Relaxed structures: P4/mmm SrNb4O6(001) on Fm-3m ZrN(100)

5 cells of SrNb4O6(001) on 8 of ZrN(100), with [2-10] along [001]; the film is strained by −1.6% and −1.6% in the plane and +0.9% along its normal. The learned potential PET-MAD placed the film on the substrate, for up to three pairs of terminations. DFT then relaxed up to 6 Å on each side of the interface, with the rest of the substrate held and the rest of the film rigid, and the same atoms of each slab alone.

The interface (48 N, 40 Nb, 60 O, 10 Sr and 48 Zr atoms), relaxed in r2SCAN+rVV10:
206
Lattice="6.4773 6.4773 0 -6.4773 6.4773 0 0 0 43.2" pbc="T T F"
N -3.234 3.24 7.368
N 0.004 3.24 7.368
N -6.473 6.478 7.368
N -3.234 6.478 7.368
N 0.004 6.478 7.368
N 3.243 6.478 7.368
N -3.234 9.717 7.368
N 0.004 9.717 7.368
Zr -1.618 1.62 7.572
Zr 1.621 1.62 7.572
Zr -4.856 4.858 7.572
Zr -1.618 4.858 7.572
Zr 1.621 4.858 7.572
Zr 4.86 4.858 7.572
Zr -1.618 8.097 7.572
Zr 1.621 8.097 7.572
N -1.617 1.619 9.723
N -4.856 4.857 9.723
N -1.617 4.857 9.723
N 1.621 4.857 9.723
N -4.856 8.096 9.723
N -1.617 8.096 9.723
N 1.621 8.096 9.723
N -1.617 11.335 9.723
Zr -0.001 3.237 9.756
Zr 3.238 3.237 9.756
Zr -3.239 6.476 9.756
Zr 0 6.476 9.756
Zr 3.238 6.476 9.756
Zr 6.477 6.476 9.756
Zr -0.001 9.715 9.756
Zr 3.238 9.715 9.756
N 0 0 12.033
Zr -1.619 1.619 12.033
Zr 1.619 1.619 12.033
N -3.239 3.239 12.033
N 0 3.239 12.033
N 3.239 3.239 12.033
Zr -4.858 4.858 12.033
Zr -1.619 4.858 12.033
Zr 1.619 4.858 12.033
Zr 4.858 4.858 12.033
N -3.239 6.477 12.033
N 0 6.477 12.033
N 3.239 6.477 12.033
Zr -1.619 8.097 12.033
Zr 1.619 8.097 12.033
N 0 9.716 12.033
Zr 0 0 14.323
N -1.619 1.619 14.323
N 1.619 1.619 14.323
Zr -3.239 3.239 14.323
Zr 0 3.239 14.323
Zr 3.239 3.239 14.323
N -4.858 4.858 14.323
N -1.619 4.858 14.323
N 1.619 4.858 14.323
N 4.858 4.858 14.323
Zr -3.239 6.477 14.323
Zr 0 6.477 14.323
Zr 3.239 6.477 14.323
N -1.619 8.097 14.323
N 1.619 8.097 14.323
Zr 0 9.716 14.323
Zr -4.859 4.858 16.544
Zr -1.619 1.619 16.592
Zr 1.615 1.649 16.594
Zr -1.59 4.862 16.594
Zr 1.62 4.858 16.614
Zr 4.829 4.855 16.594
Zr -1.62 8.097 16.591
Zr 1.623 8.068 16.594
N 0.001 0.001 16.671
N 0.004 3.228 16.734
N -3.238 6.476 16.67
N -0.011 6.473 16.733
N 3.234 6.489 16.734
N -3.228 9.721 16.734
N 0 9.718 16.671
N 3.237 9.716 16.67
N -1.619 1.619 18.81
N 1.649 1.658 18.827
N -1.582 4.828 18.826
N -4.858 4.859 18.82
N 4.82 4.888 18.827
N -1.619 8.098 18.81
N 1.589 8.059 18.826
Zr -3.171 3.345 18.881
Zr -3.344 6.545 18.881
Zr 0.106 9.648 18.882
Zr -0.068 12.85 18.884
Zr 0.039 3.137 19.005
N 1.619 4.859 19.007
Zr -0.104 6.438 19.005
Zr 3.198 6.582 19.005
Zr -3.136 9.756 19.004
O 0.751 3.003 21.299
O 3.479 3.995 21.3
O -0.241 5.733 21.299
O 2.489 6.723 21.299
O -2.897 4.17 21.359
Nb 1.619 4.864 21.381
O -4.164 6.825 21.359
O 0.925 9.379 21.357
O -0.342 12.036 21.357
Nb 0.349 1.015 21.511
O -1.619 1.626 21.529
Nb -2.23 6.136 21.511
O -1.62 8.103 21.528
Nb 2.891 8.713 21.51
Nb -1.009 10.072 21.509
Nb 0.954 2.947 23.444
Nb 3.537 4.198 23.444
Nb -0.299 5.53 23.444
Nb 2.285 6.781 23.444
Nb -1.619 1.625 23.516
Nb -2.917 4.218 23.453
Nb -4.21 6.804 23.454
Nb -1.619 8.103 23.516
Nb 0.97 9.402 23.452
Nb -0.321 11.988 23.452
O -0.974 3.589 23.62
O -4.858 4.864 23.595
O 4.213 6.139 23.619
O 0.344 7.458 23.619
O -3.583 8.748 23.619
Nb 0.328 0.976 25.636
O 0.965 2.926 25.616
O -2.913 4.215 25.628
O 3.558 4.21 25.617
Nb 1.619 4.864 25.629
O -0.319 5.519 25.617
Nb -2.269 6.155 25.634
O -4.208 6.81 25.629
O 2.274 6.803 25.616
Nb 2.91 8.752 25.637
O 0.97 9.396 25.628
Nb -0.97 10.051 25.634
O -0.326 11.992 25.628
O -1.619 1.626 25.665
O -1.619 8.103 25.664
O -0.971 3.57 27.681
O -4.857 4.865 27.681
O 4.211 6.161 27.681
O 0.324 7.456 27.681
O -3.562 8.752 27.681
Nb -1.619 1.627 27.772
Nb 0.971 2.921 27.771
Nb -2.915 4.216 27.771
Nb 3.562 4.218 27.772
Nb -0.324 5.513 27.772
Nb -4.21 6.809 27.772
Nb 2.266 6.808 27.771
Nb -1.62 8.103 27.771
Nb 0.972 9.4 27.772
Nb -0.325 11.989 27.771
Nb 0.324 0.978 29.741
Nb 1.619 4.864 29.741
Nb -2.267 6.16 29.741
Nb 2.915 8.751 29.741
Nb -0.972 10.046 29.741
O -1.618 1.626 29.91
O 0.968 2.922 29.908
O -2.919 4.217 29.908
O 3.564 4.217 29.91
O -0.323 5.512 29.91
O -4.209 6.808 29.91
O 2.263 6.808 29.908
O -1.623 8.104 29.908
O 0.973 9.399 29.91
O -0.328 11.99 29.908
Sr -0.97 3.573 31.66
Sr -4.857 4.869 31.66
Sr 4.211 6.164 31.66
Sr 0.325 7.46 31.66
Sr -3.561 8.755 31.66
O 0.318 0.97 31.875
O 1.614 4.856 31.875
O -2.273 6.152 31.875
O 2.909 8.743 31.875
O -0.978 10.038 31.875
Nb 0.323 0.98 33.833
O -1.62 1.63 33.84
O 0.969 2.919 33.84
O -2.917 4.214 33.84
O 3.562 4.221 33.84
Nb 1.618 4.866 33.833
O -0.324 5.516 33.84
Nb -2.268 6.162 33.833
O -4.211 6.812 33.84
O 2.265 6.805 33.84
O -1.621 8.101 33.84
Nb 2.914 8.753 33.833
O 0.971 9.403 33.84
Nb -0.973 10.048 33.833
O -0.326 11.987 33.84
Sr -0.965 3.582 35.494
Sr -4.852 4.877 35.494
Sr 4.216 6.173 35.494
Sr 0.33 7.468 35.494
Sr -3.556 8.764 35.494
O 0.31 0.955 35.798
O 1.606 4.842 35.798
O -2.281 6.137 35.798
O 2.901 8.728 35.798
O -0.985 10.024 35.798

The strained slab of P4/mmm SrNb4O6(001) alone (40 Nb, 60 O and 10 Sr atoms), relaxed in r2SCAN+rVV10:
110
Lattice="6.4773 6.4773 0 -6.4773 6.4773 0 0 0 28" pbc="T T F"
O -1.615 1.627 6.815
O 0.976 2.923 6.814
O -2.911 4.218 6.815
O 3.567 4.219 6.815
O -0.319 5.514 6.815
O -4.206 6.81 6.815
O 2.271 6.809 6.814
O -1.615 8.105 6.815
O 0.976 9.401 6.815
O -0.319 11.991 6.815
Nb 0.328 0.98 6.918
Nb 1.624 4.866 6.918
Nb -2.263 6.162 6.917
Nb 2.919 8.752 6.918
Nb -0.967 10.049 6.918
Nb -1.614 1.627 8.858
Nb 0.974 2.919 8.858
Nb -2.911 4.217 8.858
Nb 3.569 4.218 8.858
Nb -0.321 5.514 8.858
Nb -4.204 6.808 8.858
Nb 2.27 6.806 8.858
Nb -1.617 8.101 8.858
Nb 0.976 9.4 8.858
Nb -0.321 11.988 8.858
O -0.968 3.571 9.034
O -4.854 4.866 9.034
O 4.214 6.162 9.034
O 0.328 7.457 9.034
O -3.559 8.752 9.034
Nb 0.328 0.981 11.063
O -1.616 1.628 11.052
O 0.975 2.924 11.052
O -2.912 4.219 11.052
O 3.566 4.219 11.052
Nb 1.623 4.867 11.064
O -0.32 5.514 11.052
Nb -2.264 6.162 11.061
O -4.207 6.81 11.052
O 2.27 6.81 11.052
O -1.616 8.106 11.052
Nb 2.918 8.753 11.064
O 0.975 9.401 11.052
Nb -0.968 10.049 11.063
O -0.32 11.992 11.052
O -0.967 3.571 13.096
O -4.853 4.867 13.096
O 4.215 6.162 13.096
O 0.329 7.457 13.096
O -3.558 8.753 13.096
Nb -1.615 1.628 13.188
Nb 0.975 2.922 13.187
Nb -2.911 4.218 13.187
Nb 3.567 4.219 13.188
Nb -0.32 5.515 13.188
Nb -4.206 6.81 13.188
Nb 2.271 6.809 13.187
Nb -1.616 8.104 13.187
Nb 0.976 9.401 13.188
Nb -0.32 11.991 13.187
Nb 0.328 0.979 15.157
Nb 1.624 4.865 15.157
Nb -2.263 6.161 15.157
Nb 2.919 8.752 15.157
Nb -0.967 10.047 15.157
O -1.614 1.627 15.326
O 0.972 2.923 15.324
O -2.914 4.219 15.324
O 3.568 4.218 15.326
O -0.318 5.514 15.326
O -4.205 6.809 15.326
O 2.268 6.81 15.324
O -1.619 8.105 15.324
O 0.977 9.4 15.326
O -0.323 11.991 15.324
Sr -0.966 3.575 17.075
Sr -4.852 4.87 17.075
Sr 4.216 6.166 17.075
Sr 0.329 7.461 17.075
Sr -3.557 8.757 17.075
O 0.322 0.971 17.291
O 1.618 4.858 17.291
O -2.268 6.153 17.291
O 2.913 8.744 17.291
O -0.973 10.039 17.291
Nb 0.327 0.981 19.249
Nb 1.623 4.867 19.249
Nb -2.264 6.163 19.249
Nb 2.918 8.754 19.249
Nb -0.968 10.049 19.249
O -1.615 1.631 19.256
O 0.974 2.92 19.256
O -2.913 4.215 19.256
O 3.567 4.222 19.256
O -0.32 5.518 19.256
O -4.206 6.813 19.256
O 2.269 6.806 19.256
O -1.617 8.102 19.256
O 0.976 9.404 19.256
O -0.321 11.988 19.256
Sr -0.961 3.583 20.909
Sr -4.847 4.879 20.909
Sr 4.221 6.174 20.909
Sr 0.335 7.47 20.909
Sr -3.552 8.765 20.909
O 0.315 0.957 21.214
O 1.61 4.843 21.214
O -2.276 6.138 21.214
O 2.905 8.729 21.214
O -0.981 10.025 21.214

The interface (48 N, 40 Nb, 60 O, 10 Sr and 48 Zr atoms), relaxed in r2SCAN+rVV10:
206
Lattice="6.4773 6.4773 0 -6.4773 6.4773 0 0 0 43.2" pbc="T T F"
N -3.234 3.24 7.434
N 0.004 3.24 7.434
N -6.473 6.478 7.434
N -3.234 6.478 7.434
N 0.004 6.478 7.434
N 3.243 6.478 7.434
N -3.234 9.717 7.434
N 0.004 9.717 7.434
Zr -1.618 1.62 7.638
Zr 1.621 1.62 7.638
Zr -4.856 4.858 7.638
Zr -1.618 4.858 7.638
Zr 1.621 4.858 7.638
Zr 4.86 4.858 7.638
Zr -1.618 8.097 7.638
Zr 1.621 8.097 7.638
N -1.617 1.619 9.789
Zr -0.001 3.237 9.822
Zr 3.238 3.237 9.822
N -4.856 4.857 9.789
N -1.617 4.857 9.789
N 1.621 4.857 9.789
Zr -3.239 6.476 9.822
Zr 0 6.476 9.822
Zr 3.238 6.476 9.822
Zr 6.477 6.476 9.822
N -4.856 8.096 9.789
N -1.617 8.096 9.789
N 1.621 8.096 9.789
Zr -0.001 9.715 9.822
Zr 3.238 9.715 9.822
N -1.617 11.335 9.789
N 0 0 12.099
Zr -1.619 1.619 12.099
Zr 1.619 1.619 12.099
N -3.239 3.239 12.099
N 0 3.239 12.099
N 3.239 3.239 12.099
Zr -4.858 4.858 12.099
Zr -1.619 4.858 12.099
Zr 1.619 4.858 12.099
Zr 4.858 4.858 12.099
N -3.239 6.477 12.099
N 0 6.477 12.099
N 3.239 6.477 12.099
Zr -1.619 8.097 12.099
Zr 1.619 8.097 12.099
N 0 9.716 12.099
Zr 0 0 14.389
N -1.619 1.619 14.389
N 1.619 1.619 14.389
Zr -3.239 3.239 14.389
Zr 0 3.239 14.389
Zr 3.239 3.239 14.389
N -4.858 4.858 14.389
N -1.619 4.858 14.389
N 1.619 4.858 14.389
N 4.858 4.858 14.389
Zr -3.239 6.477 14.389
Zr 0 6.477 14.389
Zr 3.239 6.477 14.389
N -1.619 8.097 14.389
N 1.619 8.097 14.389
Zr 0 9.716 14.389
Zr 1.571 1.608 16.569
N 3.232 3.233 16.608
N -3.23 6.482 16.622
Zr -1.519 8.111 16.634
N 0.009 12.939 16.646
N -3.221 3.232 16.742
N -0.003 3.222 16.665
Zr -1.579 4.82 16.671
Zr 1.559 4.925 16.663
Zr 4.861 4.883 16.651
N -0.005 6.483 16.713
N 3.217 6.459 16.738
Zr 1.62 8.1 16.719
Zr 4.8 8.079 16.678
N 0.001 9.73 16.712
Zr 1.638 11.255 16.658
Zr 3.186 3.2 18.688
Zr -3.218 6.53 18.709
Zr 0.086 3.094 18.843
Zr -6.427 6.457 18.757
N -4.802 8.036 18.839
N 1.537 4.794 19.032
N -4.744 4.891 19.023
N 4.792 4.85 19.036
Zr -0.143 6.568 18.982
N 4.875 7.999 19.048
N -1.667 8.205 18.975
Zr 0.014 9.866 18.991
Zr -3.104 3.212 19.066
N -1.587 4.844 19.053
Zr 3.132 6.34 19.057
N 1.607 8.126 19.086
O 0.784 2.226 21.33
O -2.845 3.112 21.335
O 2.836 6.135 21.325
O -0.677 6.909 21.323
O 0.111 10.44 21.311
Sr -3.988 5.435 21.592
Sr 5.105 7.363 21.639
Sr -2.305 9.746 21.615
Sr 0.129 4.579 21.68
Sr 1.415 8.28 21.706
O -3.188 7.67 22.853
Nb 1.369 1.887 23.148
O -5.796 6.405 23.084
O 2.112 3.832 23.164
O -1.921 5.116 23.175
O 4.639 5.163 23.212
Nb -1.251 7.041 23.235
Nb 2.706 5.777 23.334
Nb 0.045 10.935 23.303
Nb -2.547 3.206 23.393
O -0.654 8.978 23.443
O -0.624 2.597 23.477
O 0.746 6.368 23.507
O 3.309 7.738 23.526
O 1.973 10.293 23.452
O 1.468 1.835 25.127
O -1.407 6.991 25.185
O 0.014 11.029 25.238
O -2.554 3.319 25.293
O 2.77 5.646 25.255
Sr 0.052 4.465 25.446
Sr 5.255 7.047 25.443
Sr 1.342 8.356 25.431
Sr -3.825 5.76 25.486
Sr -2.539 9.647 25.474
O -0.591 2.525 27.188
O 2.001 3.818 27.188
O -1.885 5.113 27.188
O 4.591 5.116 27.188
O -5.771 6.409 27.188
O 0.705 6.412 27.188
O -3.182 7.707 27.188
O 3.297 7.704 27.188
O -0.589 9 27.188
O 2 10.298 27.188
Nb 1.353 1.875 27.357
Nb -2.534 3.171 27.357
Nb 2.648 5.762 27.357
Nb -1.238 7.057 27.357
Nb 0.057 10.944 27.357
Nb -0.59 2.523 29.326
Nb 2 3.818 29.327
Nb -1.887 5.114 29.327
Nb 4.592 5.114 29.326
Nb -5.773 6.409 29.327
Nb 0.706 6.41 29.326
Nb -3.181 7.705 29.326
Nb 3.295 7.705 29.327
Nb -0.591 9 29.327
Nb 2.001 10.296 29.326
O 0.057 4.467 29.418
O -3.829 5.762 29.418
O 5.239 7.057 29.418
O 1.353 8.353 29.418
O -2.534 9.648 29.418
Nb 1.354 1.875 31.47
O -0.589 2.521 31.47
Nb -2.533 3.17 31.47
O 1.999 3.819 31.469
O -1.887 5.114 31.469
O 4.593 5.112 31.47
Nb 2.649 5.761 31.47
O -5.774 6.41 31.469
O 0.706 6.407 31.47
Nb -1.237 7.056 31.47
O -3.18 7.703 31.47
O 3.295 7.705 31.469
O -0.592 9.001 31.469
O 2.002 10.294 31.47
Nb 0.058 10.943 31.47
O 0.06 4.465 33.485
O -3.826 5.761 33.485
O 5.242 7.056 33.485
O 1.355 8.352 33.485
O -2.531 9.647 33.485
Nb -0.588 2.522 33.677
Nb 2 3.812 33.678
Nb -1.887 5.108 33.678
Nb 4.594 5.113 33.677
Nb -5.773 6.403 33.678
Nb 0.708 6.408 33.677
Nb -3.179 7.704 33.677
Nb 3.295 7.699 33.678
Nb -0.591 8.994 33.678
Nb 2.003 10.295 33.677
Nb 1.356 1.88 35.6
Nb -2.53 3.176 35.6
Nb 2.651 5.766 35.6
Nb -1.235 7.062 35.6
Nb 0.06 10.948 35.6
O -0.59 2.524 35.728
O 2 3.82 35.73
O -1.886 5.115 35.73
O 4.592 5.115 35.728
O -5.773 6.411 35.73
O 0.705 6.41 35.728
O -3.181 7.706 35.728
O 3.295 7.706 35.73
O -0.591 9.002 35.73
O 2.001 10.297 35.728

The strained slab of P4/mmm SrNb4O6(001) alone (40 Nb, 60 O and 10 Sr atoms), relaxed in r2SCAN+rVV10:
110
Lattice="6.4773 6.4773 0 -6.4773 6.4773 0 0 0 28" pbc="T T F"
O -2.213 2.992 6.813
O 1.485 1.996 6.875
O 2.881 5.563 6.872
O -1.406 7.328 6.859
O -0.25 10.727 6.868
Sr 0.053 4.251 7.04
Sr -3.777 5.97 7.038
Sr 5.074 7.006 7.038
Sr 1.099 8.426 7.019
Sr -2.578 9.66 7.053
O 1.995 10.325 8.516
O -1.909 5.107 8.632
O -5.813 6.403 8.604
O 0.667 6.367 8.566
Nb -2.585 3.164 8.704
O 3.199 7.712 8.706
Nb 1.315 1.858 8.822
Nb 2.596 5.756 8.779
Nb -1.255 7.037 8.786
Nb 0.026 10.954 8.773
O -0.598 2.482 8.867
O 1.957 3.81 8.9
O -3.208 7.674 8.903
O 4.583 5.134 8.978
O -0.572 8.972 8.957
O -2.6 3.192 10.675
O 2.545 5.832 10.731
O -1.195 6.922 10.729
O 0.212 10.971 10.718
O 1.325 1.771 10.758
Sr -2.549 9.632 10.923
Sr 0.045 4.443 10.97
Sr -3.832 5.747 10.991
Sr 5.221 7.045 10.956
Sr 1.342 8.343 10.977
O -0.594 2.505 12.688
O 1.998 3.797 12.688
O -1.889 5.093 12.688
O 4.588 5.096 12.688
O -5.775 6.388 12.688
O 0.701 6.391 12.688
O -3.185 7.686 12.688
O 3.293 7.684 12.688
O -0.593 8.979 12.688
O 1.997 10.277 12.688
Nb 1.349 1.855 12.857
Nb -2.538 3.15 12.857
Nb 2.644 5.741 12.857
Nb -1.242 7.037 12.857
Nb 0.053 10.923 12.857
Nb -0.594 2.503 14.825
Nb 1.996 3.798 14.827
Nb -1.891 5.093 14.827
Nb 4.588 5.094 14.825
Nb -5.777 6.389 14.827
Nb 0.702 6.389 14.825
Nb -3.184 7.684 14.825
Nb 3.291 7.684 14.827
Nb -0.595 8.98 14.827
Nb 1.997 10.275 14.825
O 0.053 4.446 14.918
O -3.833 5.741 14.918
O 5.235 7.037 14.918
O 1.349 8.332 14.918
O -2.537 9.628 14.918
Nb 1.35 1.854 16.97
O -0.593 2.5 16.969
Nb -2.537 3.15 16.97
O 1.995 3.798 16.969
O -1.891 5.094 16.969
O 4.589 5.091 16.969
Nb 2.645 5.74 16.97
O -5.777 6.389 16.969
O 0.702 6.387 16.969
Nb -1.241 7.036 16.97
O -3.184 7.682 16.969
O 3.291 7.685 16.969
O -0.595 8.98 16.969
O 1.998 10.273 16.969
Nb 0.054 10.922 16.97
O 0.056 4.445 18.985
O -3.83 5.74 18.985
O 5.238 7.036 18.985
O 1.352 8.331 18.985
O -2.535 9.627 18.985
Nb -0.592 2.501 19.177
Nb 1.996 3.792 19.177
Nb -1.89 5.087 19.177
Nb 4.59 5.092 19.177
Nb -5.777 6.383 19.177
Nb 0.704 6.388 19.177
Nb -3.183 7.683 19.177
Nb 3.292 7.678 19.177
Nb -0.595 8.973 19.177
Nb 1.999 10.274 19.177
Nb 1.352 1.859 21.1
Nb -2.534 3.155 21.1
Nb 2.648 5.746 21.1
Nb -1.239 7.041 21.1
Nb 0.057 10.928 21.1
O -0.594 2.503 21.228
O 1.996 3.8 21.229
O -1.89 5.095 21.229
O 4.588 5.094 21.228
O -5.777 6.39 21.229
O 0.702 6.39 21.228
O -3.185 7.685 21.228
O 3.292 7.686 21.229
O -0.595 8.981 21.229
O 1.997 10.276 21.228
